Relaxed point defects in MgC5N2Be12 (P-3m1)

Each is one defect in a periodic cell, named by the atoms that it adds and removes. Nearby atoms may have rearranged, and its site needn't be the most stable one. Unless it was free, the lattice is the bulk crystal's, which may come from another functional.

One interstitial H atom (Be324C135HMg27N54, charge +1), loosely relaxed in r2SCAN+rVV10:
541
Lattice="9.0731 0 0 4.5365 7.8575 0 0 0 52.5195" pbc="T T T"
C 0.03 0.016 0.03
C 6.056 0.008 0.011
C 4.532 2.617 0.006
C 7.555 2.631 0
C 10.578 2.613 -0.004
C 3.034 5.241 0.01
C 6.056 5.227 0
C 9.078 5.242 -0.003
C 7.552 7.854 -0.004
Be 3.017 1.742 0.634
Be 9.052 1.783 0.631
Be 7.561 4.366 0.63
Be 10.582 4.361 0.634
Be 6.07 6.949 0.631
Be 9.067 6.985 0.633
Be 6.024 1.76 0.66
Be 4.536 4.337 0.66
Be 12.009 6.934 0.728
Be 6.02 0.013 1.914
Be 4.52 2.609 1.905
Be 7.548 2.622 1.9
Be 10.579 2.612 1.89
Be 3.022 5.207 1.914
Be 6.045 5.226 1.9
Be 9.068 5.235 1.888
Be 13.586 7.844 1.924
Be 7.551 7.855 1.89
C 3.014 1.74 2.503
C 6.038 1.746 2.509
C 9.062 1.738 2.492
C 4.531 4.356 2.509
C 7.556 4.363 2.501
C 10.58 4.358 2.501
C 6.036 6.979 2.492
C 9.064 6.984 2.501
C 12.084 6.977 2.512
Be 1.506 0.87 3.139
Be 7.547 0.877 3.15
Be 6.04 3.487 3.149
Be 9.067 3.49 3.14
Be 4.533 6.097 3.15
Be 7.556 6.108 3.14
Be 10.57 6.103 3.146
Be 4.519 0.87 3.151
Be 3.013 3.479 3.151
Be 3.012 1.739 4.402
Be 6.036 1.743 4.403
Be 9.065 1.741 4.398
Be 4.528 4.356 4.403
Be 7.554 4.361 4.397
Be 10.576 4.358 4.4
Be 6.04 6.979 4.398
Be 9.062 6.98 4.399
Be 12.086 6.978 4.401
C 1.503 0.868 4.999
C 4.528 0.869 5.004
C 7.553 0.869 5.001
C 3.016 3.487 5.004
C 6.042 3.488 5.004
C 9.066 3.487 5
C 4.529 6.107 5.001
C 7.553 6.108 5
C 10.577 6.107 5.002
Be 4.528 2.614 5.646
Be 7.554 2.616 5.644
Be 10.577 2.615 5.644
Be 6.042 5.234 5.644
Be 9.066 5.234 5.643
Be 12.089 5.233 5.644
Be 7.553 7.852 5.644
Be 10.577 7.853 5.644
Be 13.602 7.853 5.643
Be 1.503 0.868 6.898
Be 4.528 0.868 6.898
Be 7.553 0.869 6.897
Be 3.016 3.487 6.898
Be 6.041 3.488 6.898
Be 9.065 3.487 6.898
Be 4.529 6.106 6.897
Be 7.553 6.107 6.898
Be 10.577 6.106 6.898
C 4.53 2.615 7.503
C 7.555 2.616 7.502
C 10.579 2.615 7.502
C 6.043 5.235 7.502
C 9.066 5.235 7.502
C 12.091 5.235 7.502
C 7.554 7.854 7.502
C 10.579 7.854 7.502
C 13.603 7.854 7.502
Be 3.018 1.742 8.143
Be 6.043 1.743 8.142
Be 9.067 1.743 8.142
Be 4.531 4.362 8.142
Be 7.555 4.362 8.142
Be 10.579 4.362 8.142
Be 6.043 6.981 8.143
Be 9.067 6.981 8.142
Be 12.091 6.981 8.142
Be 4.53 2.615 9.396
Be 7.555 2.615 9.396
Be 10.579 2.615 9.396
Be 6.043 5.234 9.396
Be 9.067 5.234 9.396
Be 12.091 5.234 9.396
Be 7.554 7.853 9.396
Be 10.579 7.853 9.396
Be 13.603 7.853 9.396
C 3.02 1.743 10.003
C 6.044 1.743 10.003
C 9.068 1.743 10.004
C 4.532 4.363 10.003
C 7.556 4.363 10.004
C 10.581 4.363 10.003
C 6.044 6.982 10.004
C 9.068 6.982 10.003
C 12.093 6.982 10.003
Be 1.508 0.871 10.641
Be 4.532 0.871 10.641
Be 7.557 0.871 10.641
Be 3.02 3.49 10.641
Be 6.044 3.49 10.641
Be 9.069 3.49 10.641
Be 4.532 6.109 10.641
Be 7.557 6.109 10.641
Be 10.581 6.109 10.641
Be 3.02 1.743 11.895
Be 6.044 1.743 11.895
Be 9.068 1.743 11.895
Be 4.532 4.362 11.895
Be 7.556 4.362 11.895
Be 10.58 4.362 11.895
Be 6.044 6.981 11.895
Be 9.068 6.981 11.895
Be 12.093 6.981 11.895
C 1.509 0.871 12.505
C 4.533 0.871 12.505
C 7.558 0.871 12.505
C 3.021 3.49 12.505
C 6.045 3.49 12.505
C 9.07 3.49 12.505
C 4.533 6.109 12.505
C 7.558 6.109 12.505
C 10.582 6.109 12.505
Be 4.534 2.618 13.14
Be 7.558 2.618 13.14
Be 10.583 2.618 13.14
Be 6.046 5.237 13.14
Be 9.07 5.237 13.14
Be 12.095 5.237 13.14
Be 7.558 7.856 13.14
Be 10.583 7.856 13.14
Be 13.607 7.856 13.14
Be 1.509 0.871 14.394
Be 4.533 0.871 14.394
Be 7.558 0.871 14.394
Be 3.021 3.49 14.394
Be 6.045 3.49 14.394
Be 9.07 3.49 14.394
Be 4.533 6.109 14.394
Be 7.558 6.109 14.394
Be 10.582 6.109 14.394
C 4.535 2.618 15.006
C 7.559 2.618 15.006
C 10.584 2.618 15.006
C 6.047 5.238 15.006
C 9.071 5.238 15.006
C 12.096 5.237 15.006
C 7.559 7.857 15.006
C 10.584 7.857 15.006
C 13.608 7.857 15.006
Be 3.023 1.746 15.638
Be 6.048 1.746 15.638
Be 9.072 1.746 15.638
Be 4.536 4.365 15.638
Be 7.56 4.365 15.638
Be 10.584 4.365 15.638
Be 6.048 6.984 15.638
Be 9.072 6.984 15.638
Be 12.096 6.984 15.638
Be 4.535 2.618 16.893
Be 7.559 2.618 16.893
Be 10.583 2.618 16.893
Be 6.047 5.237 16.893
Be 9.071 5.237 16.893
Be 12.095 5.237 16.893
Be 7.559 7.856 16.893
Be 10.583 7.856 16.893
Be 13.607 7.856 16.893
C 3.024 1.747 17.508
C 6.049 1.747 17.509
C 9.073 1.747 17.509
C 4.537 4.366 17.509
C 7.561 4.366 17.509
C 10.585 4.366 17.509
C 6.049 6.985 17.509
C 9.073 6.985 17.509
C 12.098 6.985 17.509
Be 1.513 0.874 18.135
Be 4.537 0.874 18.135
Be 7.562 0.874 18.135
Be 3.025 3.493 18.135
Be 6.049 3.493 18.135
Be 9.074 3.493 18.135
Be 4.537 6.112 18.135
Be 7.562 6.112 18.135
Be 10.586 6.112 18.135
Be 3.022 1.744 19.4
Be 6.046 1.744 19.4
Be 9.07 1.744 19.4
Be 4.534 4.363 19.4
Be 7.558 4.363 19.4
Be 10.583 4.363 19.4
Be 6.046 6.982 19.4
Be 9.07 6.982 19.4
Be 12.095 6.982 19.4
N 1.516 0.877 19.88
N 4.541 0.877 19.879
N 7.565 0.877 19.88
N 3.029 3.496 19.879
N 6.053 3.496 19.879
N 9.078 3.496 19.879
N 4.541 6.115 19.879
N 7.565 6.115 19.879
N 10.589 6.115 19.879
Mg 1.511 2.619 21.269
Mg 4.536 2.619 21.269
Mg 7.56 2.619 21.269
Mg 3.024 5.238 21.269
Mg 6.048 5.238 21.269
Mg 9.072 5.238 21.269
Mg 4.535 7.856 21.269
Mg 7.56 7.856 21.269
Mg 10.584 7.857 21.268
N 3.019 1.741 22.645
N 6.044 1.742 22.645
N 9.068 1.742 22.645
N 4.531 4.361 22.646
N 7.556 4.361 22.646
N 10.58 4.361 22.645
N 6.044 6.98 22.646
N 9.068 6.98 22.645
N 12.092 6.98 22.646
Be 1.514 0.875 23.131
Be 4.539 0.876 23.13
Be 7.563 0.875 23.131
Be 3.027 3.494 23.129
Be 6.051 3.494 23.13
Be 9.075 3.495 23.13
Be 4.539 6.114 23.131
Be 7.563 6.114 23.131
Be 10.587 6.114 23.131
Be 3.021 1.743 24.396
Be 6.046 1.743 24.396
Be 9.07 1.744 24.396
Be 4.534 4.363 24.396
Be 7.558 4.363 24.396
Be 10.582 4.363 24.396
Be 6.046 6.982 24.396
Be 9.07 6.982 24.396
Be 12.094 6.982 24.396
N 1.517 0.877 24.876
N 4.541 0.878 24.876
N 7.566 0.877 24.877
N 3.029 3.496 24.875
N 6.053 3.496 24.876
N 9.077 3.496 24.875
N 4.541 6.116 24.876
N 7.566 6.115 24.877
N 10.59 6.115 24.876
Mg 0.001 0 26.261
Mg 3.025 0.001 26.26
Mg 6.048 0 26.26
Mg 1.513 2.62 26.26
Mg 4.536 2.62 26.261
Mg 7.561 2.62 26.26
Mg 3.025 5.238 26.26
Mg 6.049 5.238 26.26
Mg 9.073 5.238 26.26
N 3.02 1.742 27.643
N 6.044 1.742 27.643
N 9.069 1.742 27.643
N 4.533 4.361 27.644
N 7.556 4.362 27.643
N 10.581 4.361 27.644
N 6.045 6.98 27.643
N 9.069 6.98 27.643
N 12.093 6.98 27.643
Be 1.515 0.876 28.123
Be 4.54 0.876 28.123
Be 7.564 0.876 28.123
Be 3.028 3.495 28.123
Be 6.052 3.495 28.124
Be 9.076 3.495 28.123
Be 4.54 6.115 28.123
Be 7.564 6.114 28.124
Be 10.588 6.114 28.124
Be 3.022 1.744 29.388
Be 6.047 1.743 29.388
Be 9.071 1.744 29.387
Be 4.535 4.363 29.389
Be 7.558 4.363 29.389
Be 10.583 4.363 29.389
Be 6.047 6.982 29.388
Be 9.071 6.982 29.388
Be 12.095 6.982 29.388
N 1.517 0.877 29.874
N 4.542 0.877 29.875
N 7.566 0.877 29.874
N 3.03 3.496 29.875
N 6.054 3.496 29.875
N 9.078 3.496 29.874
N 4.542 6.116 29.875
N 7.566 6.116 29.875
N 10.59 6.116 29.875
Mg 0.001 0.001 31.251
Mg 3.025 0.001 31.251
Mg 6.05 0.001 31.251
Mg 1.513 2.62 31.251
Mg 4.537 2.62 31.252
Mg 7.562 2.62 31.251
Mg 3.025 5.239 31.251
Mg 6.049 5.239 31.251
Mg 9.074 5.238 31.252
N 3.02 1.742 32.64
N 6.044 1.742 32.64
N 9.069 1.742 32.64
N 4.532 4.361 32.64
N 7.556 4.361 32.64
N 10.581 4.361 32.64
N 6.044 6.98 32.64
N 9.069 6.98 32.64
N 12.093 6.98 32.64
Be 1.515 0.875 33.119
Be 4.539 0.875 33.119
Be 7.564 0.875 33.119
Be 3.027 3.495 33.119
Be 6.051 3.494 33.119
Be 9.076 3.495 33.119
Be 4.539 6.114 33.119
Be 7.564 6.114 33.119
Be 10.588 6.114 33.119
Be 3.024 1.745 34.384
Be 6.048 1.745 34.384
Be 9.072 1.745 34.384
Be 4.536 4.365 34.384
Be 7.56 4.365 34.384
Be 10.585 4.365 34.384
Be 6.048 6.984 34.384
Be 9.073 6.984 34.384
Be 12.097 6.984 34.384
C 1.512 0.873 35.011
C 4.536 0.873 35.011
C 7.561 0.873 35.011
C 3.024 3.492 35.011
C 6.049 3.492 35.011
C 9.073 3.492 35.011
C 4.536 6.111 35.011
C 7.561 6.111 35.011
C 10.585 6.111 35.011
Be 0.002 0.002 35.626
Be 3.027 0.002 35.626
Be 6.051 0.002 35.626
Be 1.514 2.621 35.626
Be 4.539 2.621 35.626
Be 7.563 2.621 35.626
Be 3.027 5.24 35.626
Be 6.051 5.24 35.626
Be 9.075 5.24 35.626
Be 1.513 0.874 36.88
Be 4.538 0.874 36.88
Be 7.562 0.874 36.88
Be 3.026 3.493 36.88
Be 6.05 3.493 36.88
Be 9.074 3.493 36.88
Be 4.538 6.112 36.88
Be 7.562 6.112 36.88
Be 10.587 6.112 36.88
C 0.002 0.001 37.514
C 3.026 0.001 37.514
C 6.051 0.001 37.514
C 1.514 2.62 37.514
C 4.538 2.62 37.514
C 7.563 2.62 37.514
C 3.026 5.24 37.514
C 6.051 5.24 37.514
C 9.075 5.24 37.514
Be 3.028 1.749 38.124
Be 6.052 1.749 38.124
Be 9.077 1.748 38.124
Be 4.54 4.368 38.124
Be 7.564 4.368 38.124
Be 10.589 4.368 38.124
Be 6.052 6.987 38.124
Be 9.077 6.987 38.124
Be 12.101 6.987 38.124
Be 0.003 0.002 39.379
Be 3.027 0.002 39.379
Be 6.052 0.002 39.379
Be 1.515 2.621 39.379
Be 4.54 2.621 39.379
Be 7.564 2.621 39.379
Be 3.027 5.24 39.379
Be 6.052 5.24 39.379
Be 9.076 5.24 39.379
C 3.028 1.748 40.015
C 6.052 1.748 40.015
C 9.077 1.748 40.015
C 4.54 4.367 40.015
C 7.565 4.367 40.015
C 10.589 4.367 40.015
C 6.052 6.987 40.015
C 9.077 6.987 40.015
C 12.101 6.987 40.015
Be 1.517 0.877 40.623
Be 4.542 0.877 40.623
Be 7.566 0.877 40.623
Be 3.03 3.496 40.623
Be 6.054 3.496 40.623
Be 9.078 3.496 40.623
Be 4.542 6.115 40.623
Be 7.566 6.115 40.623
Be 10.591 6.115 40.623
Be 3.029 1.749 41.877
Be 6.053 1.749 41.877
Be 9.078 1.749 41.877
Be 4.541 4.368 41.877
Be 7.565 4.368 41.877
Be 10.59 4.368 41.877
Be 6.053 6.987 41.877
Be 9.078 6.987 41.877
Be 12.102 6.987 41.877
C 1.517 0.876 42.516
C 4.542 0.876 42.516
C 7.566 0.876 42.516
C 3.03 3.495 42.516
C 6.054 3.495 42.516
C 9.078 3.495 42.516
C 4.542 6.115 42.516
C 7.566 6.115 42.516
C 10.59 6.115 42.516
Be 0.007 0.004 43.122
Be 3.031 0.004 43.122
Be 6.056 0.004 43.122
Be 1.519 2.623 43.122
Be 4.543 2.624 43.121
Be 7.567 2.623 43.122
Be 3.031 5.243 43.122
Be 6.055 5.243 43.122
Be 9.08 5.243 43.122
Be 1.518 0.877 44.376
Be 4.543 0.877 44.376
Be 7.567 0.877 44.376
Be 3.031 3.496 44.376
Be 6.055 3.496 44.376
Be 9.079 3.496 44.375
Be 4.543 6.115 44.376
Be 7.567 6.115 44.375
Be 10.592 6.115 44.375
C 0.006 0.004 45.019
C 3.031 0.004 45.017
C 6.056 0.004 45.018
C 1.519 2.623 45.017
C 4.543 2.623 45.017
C 7.567 2.623 45.016
C 3.031 5.243 45.017
C 6.055 5.242 45.016
C 9.08 5.242 45.015
Be 3.033 1.752 45.62
Be 6.056 1.751 45.62
Be 9.081 1.752 45.62
Be 4.544 4.37 45.62
Be 7.569 4.371 45.618
Be 10.594 4.371 45.619
Be 6.057 6.989 45.62
Be 9.082 6.99 45.619
Be 12.106 6.99 45.621
Be 0.007 0.004 46.876
Be 3.034 0.005 46.874
Be 6.055 0.005 46.876
Be 1.521 2.625 46.874
Be 4.543 2.623 46.876
Be 7.567 2.625 46.873
Be 3.031 5.242 46.876
Be 6.056 5.241 46.873
Be 9.083 5.244 46.869
C 3.032 1.75 47.518
C 6.056 1.75 47.518
C 9.08 1.753 47.517
C 4.543 4.37 47.518
C 7.569 4.37 47.512
C 10.593 4.371 47.516
C 6.058 6.987 47.516
C 9.082 6.988 47.516
C 12.106 6.989 47.523
Be 1.523 0.879 48.115
Be 4.545 0.878 48.123
Be 7.567 0.882 48.118
Be 3.032 3.498 48.123
Be 6.057 3.497 48.12
Be 9.083 3.506 48.111
Be 4.547 6.114 48.118
Be 7.577 6.114 48.111
Be 10.592 6.116 48.118
Be 3.034 1.752 49.377
Be 6.052 1.754 49.377
Be 9.082 1.784 49.362
Be 4.545 4.364 49.377
Be 7.575 4.373 49.364
Be 10.591 4.371 49.375
Be 6.085 6.973 49.362
Be 9.081 6.987 49.375
Be 12.092 6.981 49.377
C 1.523 0.879 50.008
C 4.545 0.875 50.021
C 7.575 0.883 50.027
C 3.03 3.499 50.021
C 6.056 3.496 50.015
C 9.08 3.503 50.012
C 4.552 6.118 50.027
C 7.574 6.113 50.012
C 10.594 6.116 50.019
Be 0.05 0.03 50.496
Be 4.54 2.621 50.635
Be 10.591 2.635 50.629
Be 7.573 2.654 50.613
Be 6.084 5.232 50.613
Be 9.082 5.244 50.627
Be 12.094 5.239 50.629
Be 7.577 7.856 50.629
Be 10.583 7.855 50.628
Be 1.533 0.885 51.862
Be 4.532 0.876 51.898
Be 7.466 0.985 51.876
Be 3.024 3.486 51.898
Be 6.042 3.489 51.889
Be 9.077 3.505 51.886
Be 4.586 5.974 51.877
Be 7.574 6.109 51.886
Be 10.582 6.109 51.888
H 12.882 7.437 51.901
